Relaxed point defects in Bi6TeO12 (R-3)

Each is one defect in a periodic cell, named by the atoms that it adds and removes. Nearby atoms may have rearranged, and its site needn't be the most stable one. Unless it was free, the lattice is the bulk crystal's, which may come from another functional.

O in place of one Bi atom (Bi23O49Te4, charge -4, atomic moments summing to 0.9 μB), loosely relaxed in r2SCAN+rVV10:
76
Lattice="-5.2047 9.0149 0 5.2047 9.0149 0 0 6.0099 -12.4231" pbc="T T T"
Bi 0.784 9.769 -12.394
Bi 1.499 13.791 -12.408
Bi -1.559 16.152 -12.358
Bi -2.3 12.311 -12.288
O 1.916 11.607 -11.96
O -0.649 13.702 -11.97
O -1.277 10.437 -11.787
O 3.578 15.236 -11.479
O -4.209 16.214 -11.4
O 0.44 22.436 -11.361
O -0.337 19.634 -10.366
O -1.045 16.935 -10.263
O 1.685 17.761 -10.332
O 1.276 13.52 -10.004
O 0.711 10.198 -9.843
O -1.906 12.366 -9.84
Bi 2.323 11.646 -9.576
Bi -0.781 14.203 -9.548
Bi -1.433 10.2 -9.365
Te 0.089 18.093 -9.277
Bi 1.436 7.813 -9.158
Bi -4.423 12.846 -9.199
Bi 2.889 15.478 -9.225
O -0.698 7.86 -8.992
O -3.247 14.686 -8.907
O 3.935 13.555 -8.804
O 0.554 16.522 -8.218
O -1.462 18.543 -8.206
O 1.212 19.252 -8.189
O 1.653 11.923 -7.465
O -0.323 13.818 -7.375
O -1.028 11.099 -7.304
O 1.455 7.617 -6.916
O -4.582 13.246 -6.857
O 2.803 15.193 -6.92
Bi 3.646 13.214 -6.387
Bi -2.976 14.678 -6.414
Te 0.114 12.224 -6.307
Bi 2.927 9.345 -6.148
Bi 0.829 15.76 -6.128
Bi -3.602 10.721 -6.03
O -1.246 16.422 -5.708
O 4.61 10.813 -5.645
O 1.734 17.645 -5.63
O 1.25 13.487 -5.297
O 0.965 10.887 -5.231
O -1.313 12.796 -5.157
O -1.547 10.214 -4.447
O 1.511 5.715 -4.292
O -1.127 4.785 -4.229
O -0.652 7.52 -4.057
O 0.693 15.926 -3.792
O 3.285 9.185 -3.701
O -4.021 10.488 -3.591
Bi 0.407 9.669 -3.463
Bi -2.809 8.557 -3.419
Bi 4.332 11.074 -3.293
Bi -1.476 16.103 -3.289
Bi -2.139 12.023 -3.171
Te -0.036 5.953 -3.145
Bi 1.51 13.628 -2.927
O 1.731 11.479 -2.498
O -0.64 13.648 -2.476
O 0.534 4.379 -2.137
O 1.092 7.129 -2.098
O -1.199 10.324 -2.052
O -1.597 6.108 -1.969
O 4.676 10.454 -1.156
O -0.998 16.691 -1.174
O -3.59 8.614 -1.052
O 1.276 13.433 -0.525
O -2.019 12.261 -0.343
Bi 2.24 11.457 -0.158
Bi -0.811 14.081 -0.17
O 0.655 10.026 -0.069
Te 0.013 17.954 -0.056

O in place of one Te atom (Bi24O49Te3, charge +2, atomic moments summing to 1.8 μB), loosely relaxed in r2SCAN+rVV10:
76
Lattice="-5.2047 9.0149 0 5.2047 9.0149 0 0 6.0099 -12.4231" pbc="T T T"
Bi 1.604 13.714 -12.379
Bi 0.877 9.777 -12.251
Bi -2.329 12.546 -12.313
O -1.381 10.614 -11.938
O 2.018 11.648 -11.855
O -0.825 14.044 -11.802
O 3.514 15.604 -11.708
O 0.945 21.894 -11.491
O -3.489 16.603 -11.429
O 1.582 17.828 -10.391
O -1.029 16.735 -10.323
O -0.592 19.534 -10.309
O 0.679 10.177 -9.933
O -1.905 12.38 -9.946
O 1.306 13.498 -9.906
Bi -1.473 10.241 -9.463
Bi 2.306 11.614 -9.423
Bi -0.729 14.209 -9.405
Te 0.015 18.039 -9.284
Bi 1.65 7.804 -9.22
Bi -4.306 12.77 -9.248
Bi 3.006 15.43 -9.148
O 4.018 13.522 -8.955
O -0.591 7.856 -8.853
O -3.209 14.674 -8.784
O 0.642 16.475 -8.244
O -1.555 18.233 -8.152
O 1.062 19.255 -8.193
O -1.187 10.757 -7.257
O 1.514 11.475 -7.284
O -0.486 13.491 -7.266
O 3.229 15.344 -6.906
O 1.311 7.542 -6.653
O -4.55 13.197 -6.691
Bi 3.715 13.213 -6.364
Bi -0.764 8.203 -6.339
Bi -2.926 14.603 -6.337
Te -0.031 11.943 -6.207
Bi 2.861 9.383 -6.07
Bi -3.678 10.794 -6.067
Bi 0.812 15.888 -6.12
O -3.26 8.678 -5.691
O -1.238 16.523 -5.619
O 4.49 10.903 -5.546
O 1.132 13.075 -5.184
O 0.374 10.344 -5.117
O -1.597 12.311 -5.121
O -1.089 4.724 -4.211
O -0.634 7.463 -4.182
O 1.601 5.76 -4.111
O -3.967 10.533 -3.565
O 3.174 9.301 -3.493
O 0.593 16.266 -3.407
Bi 4.379 11.19 -3.32
Bi -2.85 8.621 -3.16
Bi -1.53 16.196 -3.214
Te -0.058 5.97 -3.09
Bi 1.474 13.866 -3.087
Bi -2.356 12.424 -2.957
Bi 0.721 9.883 -2.926
O -1.404 10.455 -2.468
O 1.828 11.737 -2.542
O -0.713 13.911 -2.539
O 0.461 4.431 -2.06
O -1.712 6.244 -2.033
O 0.866 7.238 -1.981
O 3.596 7.233 -1.079
O -2.823 8.597 -0.937
O -0.576 1.754 -0.843
O 1.426 13.881 -0.722
O -2.124 12.286 -0.595
O 0.431 10.364 -0.48
O 4.57 9.59 -0.152
Bi 2.15 11.836 -0.146
Bi -0.731 14.372 -0.134
Bi -1.654 10.217 -0.043

O in place of one Te atom (Bi24O49Te3, charge +4), loosely relaxed in r2SCAN+rVV10:
76
Lattice="-5.2047 9.0149 0 5.2047 9.0149 0 0 6.0099 -12.4231" pbc="T T T"
Bi 0.748 9.892 -12.386
Bi -2.297 12.494 -12.331
O -0.302 6.693 -11.893
O -1.321 10.451 -11.865
O 1.853 11.665 -11.824
O -0.643 13.774 -11.841
O 0.646 7.59 -11.465
O 3.645 16.072 -11.461
O 0.913 21.785 -11.523
O 1.662 17.798 -10.486
O -0.993 16.814 -10.403
O -0.538 19.605 -10.25
O 0.691 10.016 -10.101
O -1.99 12.332 -10.04
O 1.333 13.58 -9.763
Bi -1.533 10.117 -9.459
Bi 2.262 11.596 -9.467
Bi -0.771 14.164 -9.481
Bi -4.335 12.688 -9.258
Te 0.044 18.02 -9.344
Bi 1.508 7.788 -9.119
Bi 2.87 15.379 -9.113
O 3.929 13.396 -8.823
O -3.32 14.665 -8.819
O -0.714 7.952 -8.648
O 0.722 16.452 -8.316
O -1.552 18.204 -8.181
O 1.144 19.199 -8.241
O -1.204 10.669 -7.254
O 1.483 11.518 -7.332
O -0.628 13.439 -7.348
O 1.336 7.634 -6.872
O 3.196 15.323 -6.904
O -4.543 13.142 -6.703
Bi -0.85 8.223 -6.353
Bi 3.719 13.169 -6.426
Bi -2.941 14.601 -6.367
Te -0.077 11.946 -6.244
Bi 2.901 9.348 -6.119
Bi -3.654 10.835 -6.077
Bi 0.783 15.872 -6.118
O -3.245 8.673 -5.682
O -1.238 16.534 -5.684
O 4.458 10.947 -5.494
O -1.698 12.295 -5.203
O 1.018 13.15 -5.211
O 0.359 10.406 -5.147
O 1.445 5.965 -4.255
O -1.092 7.167 -4.113
O -0.847 4.361 -4.001
O -4.003 10.733 -3.519
O 0.727 16.18 -3.5
O 3.423 9.39 -3.316
Bi 4.375 11.267 -3.301
Bi -2.867 8.609 -3.217
Bi 1.543 13.888 -3.135
Bi -1.46 16.192 -3.116
Te -0.023 5.978 -3.04
Bi 0.863 9.903 -2.986
Bi -2.286 12.446 -2.944
O 2.183 11.718 -2.667
O -0.57 13.862 -2.511
O -1.173 10.6 -2.439
O 0.764 7.46 -2.055
O 0.977 4.739 -1.947
O -1.535 5.805 -1.857
O -0.71 2.647 -1.228
O -2.762 8.256 -1.037
O 3.71 7.241 -0.94
O 0.83 10.295 -0.654
O 1.539 13.756 -0.686
O -2.608 12.074 -0.577
Bi -1.43 10.105 -0.188
Bi 2.417 11.779 -0.246
Bi -0.611 14.387 -0.094
Bi 1.632 7.729 -0.022

O in place of one Te atom (Bi24O49Te3, charge -2), loosely relaxed in r2SCAN+rVV10:
76
Lattice="-5.2047 9.0149 0 5.2047 9.0149 0 0 6.0099 -12.4231" pbc="T T T"
Bi 0.69 9.731 -12.413
Bi 1.722 13.702 -12.398
O -1.354 10.648 -11.891
O -0.667 13.72 -11.891
O 2.083 11.655 -11.822
O -0.262 6.367 -11.517
O 0.984 21.759 -11.455
O 3.569 15.802 -11.28
O 0.627 7.455 -11.245
O -1.153 16.88 -10.369
O 1.526 17.639 -10.336
O -0.504 19.599 -10.264
O 0.624 10.194 -9.85
O -1.96 12.38 -9.857
O 1.314 13.54 -9.86
Bi -1.52 10.245 -9.474
Bi 2.278 11.585 -9.485
Bi -0.758 14.192 -9.514
Bi -4.329 12.747 -9.275
Te -0.028 18.018 -9.291
Bi 1.459 7.805 -9.143
Bi 2.871 15.453 -9.128
O 4.003 13.589 -8.881
O -3.292 14.691 -8.877
O -0.718 7.91 -8.663
O 0.407 16.442 -8.215
O -1.625 18.349 -8.19
O 1.119 19.189 -8.198
O -0.45 13.561 -7.376
O -1.202 10.837 -7.32
O 1.517 11.534 -7.321
O 1.258 7.518 -6.787
O -4.499 13.166 -6.666
O 3.288 15.351 -6.703
Bi 3.763 13.24 -6.391
Bi -2.897 14.602 -6.374
Bi -0.809 8.222 -6.326
Te -0.03 12.007 -6.272
Bi 2.923 9.422 -6.102
Bi -3.702 10.754 -6.099
Bi 0.743 15.848 -6.099
O -3.295 8.636 -5.762
O 4.562 10.793 -5.789
O -1.271 16.556 -5.705
O 1.134 13.157 -5.26
O 0.332 10.473 -5.153
O -1.575 12.484 -5.222
O -1.023 4.809 -4.246
O 1.623 5.739 -4.243
O -0.477 7.552 -4.171
O 0.643 16.186 -3.535
O 3.298 9.341 -3.392
O -3.963 10.448 -3.436
Te 0.049 6.005 -3.164
Bi -2.863 8.547 -3.163
Bi 4.397 11.244 -3.207
Bi 1.539 13.86 -3.125
Bi -1.535 16.199 -3.149
Bi 0.819 9.836 -2.987
Bi -2.284 12.389 -2.97
O 1.898 11.731 -2.579
O -0.598 13.767 -2.559
O -1.274 10.455 -2.538
O 0.651 4.513 -2.113
O -1.546 6.216 -2.084
O 1.07 7.241 -2.062
O -0.808 2.31 -1.078
O 3.768 7.23 -0.965
O -2.941 8.333 -0.996
O 1.549 13.957 -0.828
O 0.696 10.121 -0.664
O -2.163 12.268 -0.677
Bi -1.46 10.182 -0.187
Bi 2.363 11.713 -0.231
Bi -0.704 14.296 -0.166
Bi -2.334 6.506 -0.01

O in place of one Te atom (Bi24O49Te3, charge -4), loosely relaxed in r2SCAN+rVV10:
76
Lattice="-5.2047 9.0149 0 5.2047 9.0149 0 0 6.0099 -12.4231" pbc="T T T"
Bi 0.68 9.689 -12.406
Bi -2.361 12.56 -12.382
Bi 1.674 13.766 -12.357
O -1.384 10.425 -11.809
O 2.032 11.703 -11.779
O -0.54 13.835 -11.815
O -0.212 6.416 -11.554
O 0.67 21.786 -11.393
O 0.698 7.477 -11.243
O 3.638 15.854 -11.237
O 1.457 17.581 -10.395
O -1.222 16.816 -10.292
O -0.578 19.527 -10.251
O 0.62 10.189 -9.796
O -1.954 12.367 -9.817
O 1.341 13.569 -9.782
Bi -1.534 10.231 -9.505
Bi 2.262 11.585 -9.485
Bi -0.751 14.202 -9.529
Bi -4.383 12.72 -9.277
Te -0.059 17.966 -9.283
Bi 1.498 7.802 -9.125
Bi 2.885 15.463 -9.109
O -3.342 14.676 -8.907
O 4.001 13.594 -8.829
O -0.689 7.894 -8.647
O 0.433 16.398 -8.215
O 1.091 19.131 -8.228
O -1.634 18.307 -8.15
O -0.412 13.564 -7.351
O -1.178 10.838 -7.322
O 1.535 11.539 -7.297
O 1.267 7.516 -6.764
O 3.279 15.364 -6.7
O -4.525 13.193 -6.616
Bi 3.74 13.242 -6.368
Bi -2.9 14.593 -6.353
Bi -0.803 8.252 -6.336
Te -0.027 12.007 -6.265
Bi 2.94 9.409 -6.06
Bi -3.697 10.75 -6.12
Bi 0.753 15.834 -6.08
O -3.293 8.636 -5.842
O 4.563 10.812 -5.837
O -1.261 16.538 -5.739
O 0.317 10.46 -5.163
O -1.591 12.475 -5.236
O 1.13 13.135 -5.211
O -1.05 4.854 -4.261
O 1.624 5.713 -4.232
O -0.392 7.581 -4.2
O -3.92 10.477 -3.596
O 0.674 16.223 -3.527
O 3.374 9.357 -3.442
Te 0.039 6.026 -3.161
Bi -2.817 8.585 -3.194
Bi 4.424 11.283 -3.241
Bi 1.513 13.835 -3.054
Bi -1.503 16.187 -3.126
Bi 0.863 9.821 -3.001
Bi -2.294 12.403 -2.974
O 1.978 11.704 -2.66
O -1.214 10.494 -2.585
O -0.641 13.82 -2.64
O 0.586 4.51 -2.126
O -1.548 6.298 -2.129
O 1.087 7.232 -2.042
O -0.733 2.26 -1.119
O -2.93 8.624 -1.071
O 3.832 7.267 -0.999
O 0.743 10.061 -0.756
O 1.418 13.72 -0.794
O -2.253 12.205 -0.738
Bi -1.452 10.17 -0.235
Bi 2.395 11.694 -0.214
Bi -0.687 14.36 -0.08

O in place of one Te atom (Bi24O49Te3, charge -6), loosely relaxed in r2SCAN+rVV10:
76
Lattice="-5.2047 9.0149 0 5.2047 9.0149 0 0 6.0099 -12.4231" pbc="T T T"
Bi 1.582 13.791 -12.393
Bi 0.753 9.682 -12.349
Bi -2.409 12.573 -12.347
O -1.41 10.38 -11.715
O 2.202 11.641 -11.708
O -0.76 14.071 -11.69
O 2.871 15.532 -11.67
O -3.699 16.748 -11.418
O 0.726 21.824 -11.383
O 4.055 14.911 -11.03
O -1.065 16.815 -10.257
O 1.558 17.737 -10.321
O -0.526 19.552 -10.25
O 0.638 10.168 -9.823
O -1.935 12.377 -9.781
O 1.298 13.51 -9.839
Bi -1.534 10.221 -9.492
Bi 2.308 11.574 -9.478
Bi -0.754 14.232 -9.474
Bi 1.57 7.854 -9.289
Bi -4.35 12.711 -9.26
Bi 2.984 15.34 -9.198
Te 0.017 18.021 -9.239
O -3.365 14.691 -8.936
O -0.626 7.836 -8.824
O 3.961 13.404 -8.682
O 0.52 16.472 -8.166
O 1.118 19.223 -8.164
O -1.562 18.36 -8.142
O -1.182 10.915 -7.305
O 1.561 11.509 -7.273
O -0.295 13.591 -7.294
O 1.275 7.517 -6.659
O 3.314 15.331 -6.733
O -4.523 13.176 -6.607
Bi -0.775 8.213 -6.403
Bi 3.712 13.185 -6.358
Bi -2.924 14.621 -6.395
Te 0.005 12.005 -6.24
Bi 2.937 9.407 -6.054
Bi -3.676 10.783 -6.054
Bi 0.799 15.847 -6.076
O -3.274 8.661 -5.793
O 4.579 10.808 -5.79
O -1.229 16.538 -5.773
O 0.321 10.423 -5.187
O -1.543 12.506 -5.209
O 1.188 13.082 -5.17
O -1.083 4.84 -4.254
O 1.597 5.697 -4.296
O -0.489 7.557 -4.294
O 3.345 9.369 -3.483
O -3.963 10.479 -3.52
O 0.654 16.264 -3.487
Te 0.013 6.034 -3.213
Bi -2.814 8.604 -3.157
Bi 4.404 11.297 -3.176
Bi -1.546 16.194 -3.169
Bi 0.803 9.834 -2.97
Bi -2.302 12.448 -2.992
Bi 1.519 13.873 -3.033
O -0.652 13.872 -2.679
O -1.257 10.538 -2.631
O 1.933 11.72 -2.638
O 0.562 4.54 -2.16
O 1.083 7.268 -2.203
O -1.537 6.369 -2.142
O -0.747 2.224 -1.046
O 3.706 7.291 -1.041
O -2.994 8.607 -1.034
O 0.775 9.985 -0.758
O -2.204 12.366 -0.783
O 1.412 13.791 -0.823
Bi 2.358 11.676 -0.208
Bi -1.669 10.224 -0.106
Bi -0.76 14.411 -0.094

O in place of one Te atom (Bi24O49Te3, charge +3, atomic moments summing to 0.9 μB), loosely relaxed in r2SCAN+rVV10:
76
Lattice="-5.2047 9.0149 0 5.2047 9.0149 0 0 6.0099 -12.4231" pbc="T T T"
Bi 0.739 9.9 -12.412
Bi -2.311 12.49 -12.348
O -0.192 6.619 -11.886
O -1.285 10.525 -11.877
O 1.836 11.67 -11.841
O -0.658 13.771 -11.85
O 0.734 7.554 -11.472
O 0.908 21.8 -11.496
O 3.748 15.957 -11.446
O -1.023 16.835 -10.377
O 1.626 17.812 -10.43
O -0.541 19.621 -10.222
O 0.693 10.006 -10.124
O -2 12.333 -10.026
O 1.316 13.566 -9.784
Bi -1.526 10.124 -9.489
Bi 2.254 11.59 -9.483
Bi -0.778 14.166 -9.486
Te 0.031 18.029 -9.315
Bi -4.338 12.677 -9.248
Bi 1.526 7.79 -9.109
Bi 2.873 15.382 -9.109
O 3.924 13.403 -8.805
O -3.314 14.663 -8.799
O -0.701 7.938 -8.661
O 0.674 16.453 -8.286
O -1.574 18.235 -8.153
O 1.11 19.213 -8.196
O -0.616 13.448 -7.359
O -1.214 10.688 -7.282
O 1.476 11.506 -7.343
O 3.2 15.325 -6.885
O 1.328 7.629 -6.847
O -4.547 13.147 -6.682
Bi -0.848 8.23 -6.36
Bi 3.713 13.172 -6.431
Bi -2.937 14.6 -6.37
Te -0.081 11.946 -6.256
Bi 2.89 9.354 -6.095
Bi -3.664 10.836 -6.065
Bi 0.775 15.872 -6.111
O -3.26 8.672 -5.681
O -1.242 16.542 -5.677
O 4.453 10.941 -5.479
O 0.327 10.405 -5.158
O -1.695 12.318 -5.216
O 1.02 13.144 -5.227
O 1.458 5.969 -4.265
O -1.063 7.185 -4.138
O -0.836 4.365 -4.009
O -4.003 10.723 -3.52
O 0.721 16.18 -3.495
O 3.431 9.384 -3.289
Bi 4.377 11.268 -3.284
Bi -2.868 8.611 -3.221
Te -0.014 5.985 -3.059
Bi 1.557 13.884 -3.136
Bi -1.46 16.19 -3.111
Bi 0.845 9.897 -2.972
Bi -2.289 12.45 -2.949
O 2.19 11.713 -2.716
O -1.209 10.585 -2.454
O -0.563 13.843 -2.52
O 0.777 7.462 -2.067
O 0.988 4.755 -1.966
O -1.525 5.834 -1.887
O -0.64 2.625 -1.227
O -2.785 8.244 -1.048
O 3.719 7.237 -0.94
O 0.752 10.216 -0.676
O 1.54 13.845 -0.725
O -2.604 12.108 -0.585
Bi -1.45 10.096 -0.178
Bi 2.389 11.756 -0.228
Bi -0.591 14.396 -0.09
Bi 1.617 7.739 -0.022

O in place of one Te atom (Bi24O49Te3, charge +1, atomic moments summing to 0.9 μB), loosely relaxed in r2SCAN+rVV10:
76
Lattice="-5.2047 9.0149 0 5.2047 9.0149 0 0 6.0099 -12.4231" pbc="T T T"
Bi 1.653 13.709 -12.42
Bi 0.863 9.778 -12.257
Bi -2.319 12.572 -12.325
O -1.372 10.633 -11.937
O 2.006 11.647 -11.856
O -0.837 14.069 -11.8
O 3.478 15.667 -11.687
O 0.96 21.897 -11.475
O -3.506 16.583 -11.421
O 1.589 17.819 -10.391
O -1.048 16.766 -10.323
O -0.546 19.561 -10.292
O 0.677 10.184 -9.923
O -1.892 12.391 -9.935
O 1.319 13.515 -9.889
Bi -1.476 10.249 -9.465
Bi 2.306 11.621 -9.428
Bi -0.72 14.222 -9.405
Te 0.025 18.046 -9.28
Bi 1.658 7.805 -9.222
Bi -4.302 12.769 -9.228
Bi 3.001 15.438 -9.153
O 4.026 13.525 -8.979
O -0.587 7.861 -8.851
O -3.207 14.681 -8.794
O 0.642 16.472 -8.258
O -1.549 18.27 -8.164
O 1.09 19.239 -8.181
O -1.179 10.766 -7.265
O 1.511 11.482 -7.29
O -0.481 13.491 -7.273
O 3.255 15.333 -6.914
O 1.298 7.522 -6.655
O -4.562 13.187 -6.704
Bi 3.711 13.198 -6.363
Bi -0.765 8.19 -6.343
Bi -2.938 14.595 -6.313
Te -0.03 11.946 -6.208
Bi 2.879 9.367 -6.065
Bi -3.672 10.781 -6.052
Bi 0.778 15.886 -6.112
O -3.27 8.662 -5.707
O -1.233 16.537 -5.726
O 4.502 10.898 -5.562
O 1.134 13.071 -5.186
O 0.362 10.355 -5.106
O -1.59 12.318 -5.119
O -1.154 4.703 -4.202
O 1.515 5.614 -4.166
O -0.62 7.435 -4.207
O -3.98 10.498 -3.572
O 3.184 9.333 -3.519
O 0.601 16.234 -3.423
Bi 4.374 11.186 -3.316
Bi -2.869 8.584 -3.176
Bi -1.579 16.182 -3.175
Te -0.064 5.937 -3.114
Bi 1.461 13.874 -3.091
Bi 0.719 9.897 -2.923
Bi -2.341 12.426 -2.941
O 1.824 11.734 -2.532
O -0.676 13.822 -2.504
O -1.386 10.477 -2.437
O 0.416 4.409 -2.042
O -1.691 6.284 -2.045
O 0.936 7.181 -2.027
O 3.647 7.286 -0.991
O -2.845 8.586 -0.934
O -0.585 1.796 -0.835
O 1.456 13.933 -0.721
O -2.173 12.273 -0.572
O 0.439 10.374 -0.45
O 4.547 9.618 -0.136
Bi 2.147 11.855 -0.145
Bi -0.698 14.409 -0.116
Bi -1.663 10.219 -0.046

O in place of one Te atom (Bi24O49Te3, charge -1, atomic moments summing to 0.9 μB), loosely relaxed in r2SCAN+rVV10:
76
Lattice="-5.2047 9.0149 0 5.2047 9.0149 0 0 6.0099 -12.4231" pbc="T T T"
Bi -2.34 12.539 -12.415
Bi 1.669 13.716 -12.395
O -1.342 10.683 -11.906
O -0.666 13.745 -11.886
O 1.982 11.654 -11.84
O -0.234 6.338 -11.632
O 3.663 15.734 -11.352
O 0.968 21.767 -11.432
O 0.658 7.326 -11.331
O -1.113 16.834 -10.357
O 1.554 17.644 -10.34
O -0.507 19.572 -10.245
O -1.958 12.376 -9.873
O 0.639 10.146 -9.848
O 1.319 13.534 -9.827
Bi -1.515 10.232 -9.492
Bi 2.264 11.578 -9.479
Bi -0.759 14.19 -9.499
Te -0.003 17.993 -9.289
Bi -4.312 12.711 -9.244
Bi 1.507 7.798 -9.079
Bi 2.885 15.424 -9.078
O 4.016 13.552 -8.869
O -3.273 14.675 -8.842
O -0.703 7.896 -8.705
O 0.498 16.413 -8.213
O -1.639 18.238 -8.185
O 1.112 19.17 -8.179
O -0.474 13.553 -7.358
O -1.201 10.814 -7.326
O 1.518 11.535 -7.327
O 1.285 7.56 -6.838
O 3.248 15.348 -6.797
O -4.494 13.166 -6.651
Bi 3.768 13.213 -6.383
Bi -2.88 14.584 -6.354
Bi -0.824 8.259 -6.343
Te -0.035 11.996 -6.273
Bi 2.931 9.421 -6.078
Bi -3.697 10.751 -6.081
Bi 0.746 15.847 -6.075
O 4.56 10.814 -5.815
O -3.27 8.629 -5.735
O -1.267 16.553 -5.696
O 0.312 10.445 -5.174
O -1.584 12.471 -5.22
O 1.131 13.131 -5.25
O -1.044 4.846 -4.254
O 1.606 5.775 -4.239
O -0.498 7.576 -4.197
O 0.634 16.203 -3.51
O 3.301 9.358 -3.407
O -3.968 10.464 -3.445
Te 0.028 6.037 -3.169
Bi 4.395 11.26 -3.198
Bi -2.869 8.559 -3.145
Bi 1.523 13.882 -3.134
Bi -1.544 16.215 -3.129
Bi 0.813 9.846 -2.988
Bi -2.287 12.4 -2.962
O 1.883 11.756 -2.57
O -1.272 10.476 -2.531
O -0.605 13.784 -2.54
O 0.636 4.545 -2.105
O -1.566 6.248 -2.086
O 1.04 7.282 -2.066
O -0.829 2.315 -1.076
O -2.957 8.349 -0.965
O 3.749 7.238 -0.942
O 1.536 13.97 -0.821
O 0.71 10.131 -0.666
O -2.186 12.285 -0.664
Bi 2.339 11.772 -0.274
Bi -1.446 10.192 -0.183
Bi -0.694 14.316 -0.158
Bi 0.716 3.79 -0.001

O in place of one Te atom (Bi24O49Te3, charge -3, atomic moments summing to 0.9 μB), loosely relaxed in r2SCAN+rVV10:
76
Lattice="-5.2047 9.0149 0 5.2047 9.0149 0 0 6.0099 -12.4231" pbc="T T T"
Bi 0.693 9.744 -12.42
Bi -2.363 12.599 -12.374
Bi 1.632 13.765 -12.364
O -1.351 10.475 -11.833
O 1.875 11.678 -11.816
O -0.58 13.896 -11.815
O -0.189 6.39 -11.614
O 0.655 21.813 -11.367
O 0.71 7.39 -11.294
O 3.707 15.787 -11.305
O 1.497 17.571 -10.389
O -1.175 16.771 -10.285
O -0.559 19.501 -10.248
O 0.635 10.126 -9.789
O -1.95 12.364 -9.826
O 1.328 13.553 -9.774
Bi -1.53 10.224 -9.526
Bi 2.236 11.574 -9.49
Bi -0.763 14.204 -9.506
Bi -4.374 12.691 -9.255
Te -0.028 17.942 -9.283
Bi 1.523 7.793 -9.069
Bi 2.883 15.424 -9.068
O -3.33 14.66 -8.879
O 3.995 13.546 -8.807
O -0.686 7.865 -8.689
O 0.513 16.372 -8.208
O -1.633 18.225 -8.155
O 1.098 19.113 -8.217
O -1.165 10.829 -7.336
O 1.545 11.559 -7.317
O -0.423 13.569 -7.325
O 1.28 7.536 -6.809
O 3.243 15.354 -6.776
O -4.523 13.19 -6.604
Bi -0.82 8.277 -6.357
Bi 3.74 13.213 -6.363
Te -0.024 12 -6.267
Bi -2.891 14.575 -6.334
Bi -3.686 10.747 -6.108
Bi 0.756 15.832 -6.052
Bi 2.955 9.406 -6.044
O 4.57 10.814 -5.864
O -3.274 8.629 -5.818
O -1.259 16.53 -5.734
O 0.327 10.437 -5.192
O -1.585 12.458 -5.226
O 1.141 13.108 -5.199
O -1.072 4.888 -4.261
O 1.611 5.721 -4.216
O -0.396 7.598 -4.235
O -3.926 10.493 -3.597
O 3.368 9.372 -3.47
O 0.672 16.242 -3.49
Te 0.019 6.055 -3.165
Bi -2.822 8.603 -3.17
Bi 4.423 11.294 -3.241
Bi 1.499 13.852 -3.058
Bi -1.506 16.202 -3.108
Bi 0.864 9.832 -3.01
Bi -2.295 12.419 -2.968
O -1.199 10.527 -2.579
O 1.971 11.724 -2.628
O -0.649 13.843 -2.621
O 0.556 4.545 -2.1
O -1.57 6.348 -2.138
O 1.057 7.275 -2.053
O -0.745 2.256 -1.134
O 3.805 7.275 -0.978
O -2.931 8.658 -1.04
O 0.778 10.059 -0.751
O 1.391 13.715 -0.774
O -2.263 12.248 -0.726
Bi -1.43 10.191 -0.233
Bi 2.384 11.726 -0.249
Bi -0.683 14.368 -0.071

O in place of one Te atom (Bi24O49Te3, charge -5, atomic moments summing to 0.9 μB), loosely relaxed in r2SCAN+rVV10:
76
Lattice="-5.2047 9.0149 0 5.2047 9.0149 0 0 6.0099 -12.4231" pbc="T T T"
Bi 0.713 9.67 -12.357
Bi -2.402 12.573 -12.358
Bi 1.571 13.789 -12.402
O 2.111 11.694 -11.762
O -1.435 10.362 -11.737
O -0.654 13.929 -11.75
O 2.992 15.528 -11.669
O -3.702 16.736 -11.419
O 0.699 21.819 -11.394
O 4.156 15.073 -11.027
O 1.535 17.744 -10.355
O -0.57 19.539 -10.259
O -1.083 16.795 -10.241
O 0.62 10.182 -9.842
O -1.945 12.37 -9.807
O 1.335 13.542 -9.827
Bi -1.544 10.214 -9.49
Bi 2.282 11.581 -9.488
Bi -0.735 14.201 -9.495
Bi 1.589 7.856 -9.283
Bi -4.346 12.723 -9.271
Te 0.007 18.018 -9.247
Bi 2.987 15.372 -9.113
O -3.344 14.698 -8.937
O -0.622 7.86 -8.795
O 3.962 13.427 -8.72
O 0.551 16.471 -8.178
O 1.108 19.23 -8.184
O -1.566 18.346 -8.138
O -1.18 10.895 -7.305
O 1.559 11.508 -7.29
O -0.314 13.58 -7.321
O 3.321 15.339 -6.766
O 1.282 7.526 -6.654
O -4.523 13.185 -6.615
Bi -0.756 8.237 -6.378
Bi 3.721 13.177 -6.366
Bi -2.925 14.626 -6.379
Te 0.002 12.002 -6.25
Bi 2.936 9.413 -6.051
Bi -3.677 10.783 -6.068
Bi 0.791 15.859 -6.072
O -3.275 8.663 -5.792
O 4.578 10.821 -5.793
O -1.227 16.545 -5.764
O 0.326 10.43 -5.181
O -1.541 12.506 -5.211
O 1.185 13.087 -5.185
O -1.096 4.845 -4.271
O 1.594 5.707 -4.265
O -0.472 7.562 -4.256
O 3.34 9.371 -3.474
O -3.953 10.486 -3.521
O 0.659 16.263 -3.485
Te -0.003 6.015 -3.198
Bi -2.816 8.609 -3.15
Bi 4.41 11.291 -3.181
Bi -1.531 16.203 -3.16
Bi 0.81 9.829 -2.961
Bi -2.297 12.44 -2.993
Bi 1.502 13.859 -3.049
O -0.66 13.874 -2.659
O -1.243 10.54 -2.596
O 1.929 11.719 -2.627
O 0.541 4.508 -2.166
O -1.576 6.324 -2.146
O 1.038 7.236 -2.114
O -0.762 2.23 -1.048
O 3.723 7.293 -1.032
O -2.984 8.615 -1.023
O -2.211 12.342 -0.766
O 1.387 13.72 -0.803
O 0.832 9.969 -0.737
Bi 2.333 11.701 -0.223
Bi -1.705 10.254 -0.098
Bi -0.758 14.404 -0.095
